Relaxed crystal structures

HgB4O7 (Pmn21), relaxed in HSE06:
{"group": "Pmn2_1", "cell": {"a": 10.702, "b": 4.393, "c": 4.192}, "sites": [["Hg", "2a", 0, 0.172, 0], ["B", "4b", 0.121, 0.6733, 0.4766], ["B", "4b", 0.2488, 0.8267, 0.9537], ["O", "2a", 0, 0.7695, 0.3677], ["O", "4b", 0.1344, 0.7325, 0.8133], ["O", "4b", 0.1411, 0.3548, 0.402], ["O", "4b", 0.2216, 0.8661, 0.3094]]}

SrB4O7 (Pmn21), relaxed in HSE06:
{"group": "Pmn2_1", "cell": {"a": 10.725, "b": 4.424, "c": 4.232}, "sites": [["Sr", "2a", 0, 0.2122, 0], ["B", "4b", 0.1219, 0.6746, 0.5254], ["B", "4b", 0.2489, 0.8227, 1.0007], ["O", "2a", 0, 0.7701, 0.4199], ["O", "4b", 0.1357, 0.7289, 0.8605], ["O", "4b", 0.1421, 0.3578, 0.4556], ["O", "4b", 0.2213, 0.8693, 0.3566]]}

SrLu2O(BO3)2 (Amm2), relaxed in r2SCAN:
{"group": "Amm2", "cell": {"a": 4.857, "b": 11.316, "c": 5.62}, "sites": [["Sr", "2a", 0, 0, 0], ["Lu", "4e", 0.5, 0.1655, 0.3519], ["B", "4d", 0, 0.1648, 0.5743], ["O", "2b", 0.5, 0, 0.1767], ["O", "4d", 0, 0.1254, 0.346], ["O", "8f", 0.2489, 0.1791, 0.687]]}

TaO(BO3) (Pmn21), relaxed in r2SCAN:
{"group": "Pmn2_1", "cell": {"a": 12.2, "b": 4.529, "c": 4.443}, "sites": [["Ta", "4b", 0.1208, 0.9476, 0], ["B", "4b", 0.1619, 0.3837, 0.4515], ["O", "2a", 0, 0.1291, 0.2157], ["O", "2a", 0, 0.7809, 0.7919], ["O", "4b", 0.2305, 0.1821, 0.2962], ["O", "4b", 0.1361, 0.6348, 0.2984], ["O", "4b", 0.1311, 0.2918, 0.7297]]}

TaO(BO3) (Pmma), relaxed in HSE06:
{"group": "Pmma", "cell": {"a": 6.324, "b": 3.831, "c": 5.953}, "sites": [["Ta", "2e", 0.25, 0, 0.1355], ["B", "2e", 0.25, 0, 0.6811], ["O", "2e", 0.25, 0, 0.4586], ["O", "2f", 0.25, 0.5, 0.1128], ["O", "4i", 0.0759, 0, 0.8202]]}

TaO(BO3) (Pmmn), relaxed in HSE06:
{"group": "Pmmn", "origin": 2, "cell": {"a": 6.338, "b": 11.482, "c": 3.814}, "sites": [["Ta", "4e", 0.25, 0.0822, 0.026], ["B", "4e", 0.25, 0.6496, 0.8856], ["O", "2a", 0.25, 0.25, 0.0188], ["O", "2b", 0.25, 0.75, 0.6985], ["O", "4e", 0.25, 0.0626, 0.5139], ["O", "8g", 0.0746, 0.592, 0.9877]]}

TaO(BO3) (Pmn21), relaxed in r2SCAN:
{"group": "Pmn2_1", "cell": {"a": 13.027, "b": 6.169, "c": 3.82}, "sites": [["Ta", "4b", 0.145, 0.0125, 0], ["B", "4b", 0.0957, 0.5038, 0.1202], ["O", "2a", 0, 0.0335, 0.9516], ["O", "2a", 0, 0.4783, 0.2707], ["O", "4b", 0.1871, 0.0067, 0.512], ["O", "4b", 0.1515, 0.3235, 1.0457], ["O", "4b", 0.1326, 0.704, 0.0419]]}

CaB4O7 (Pmn21), relaxed in HSE06:
{"group": "Pmn2_1", "cell": {"a": 10.602, "b": 4.367, "c": 4.189}, "sites": [["Ca", "2a", 0, 0.1933, 0], ["B", "4b", 0.1209, 0.6736, 0.5001], ["B", "4b", 0.2493, 0.8227, 0.9767], ["O", "2a", 0, 0.7801, 0.3905], ["O", "4b", 0.134, 0.7258, 0.8391], ["O", "4b", 0.1387, 0.3534, 0.4245], ["O", "4b", 0.2238, 0.8646, 0.3347]]}
